Relaxed point defects in RuOs3B4 (P-6m2)

Each is one defect in a periodic cell, named by the atoms that it adds and removes. Nearby atoms may have rearranged, and its site needn't be the most stable one. Unless it was free, the lattice is the bulk crystal's, which may come from another functional.

One interstitial H atom (B8HOs6Ru2), relaxed in r2SCAN with the lattice free:
17
Lattice="0 0.0009 -5.7043 -2.9071 -5.0368 0.0008 -5.8142 0 0" pbc="T T T"
Os -5.77 -4.985 -5.665
Ru -2.862 -4.944 -5.671
Os -4.284 -2.482 -5.67
Os -1.441 -2.482 -5.67
H -5.77 -1.605 -5.376
B -5.77 -3.334 -4.227
B -2.862 -3.302 -4.23
B -4.287 -0.776 -4.226
B -1.437 -0.776 -4.226
Ru -8.677 -4.982 -2.818
Os -5.77 -4.984 -2.809
Os -7.223 -2.464 -2.818
Os -4.317 -2.464 -2.818
B -5.77 -3.321 -1.397
B -2.862 -3.302 -1.421
B -4.299 -0.782 -1.399
B -1.426 -0.782 -1.399
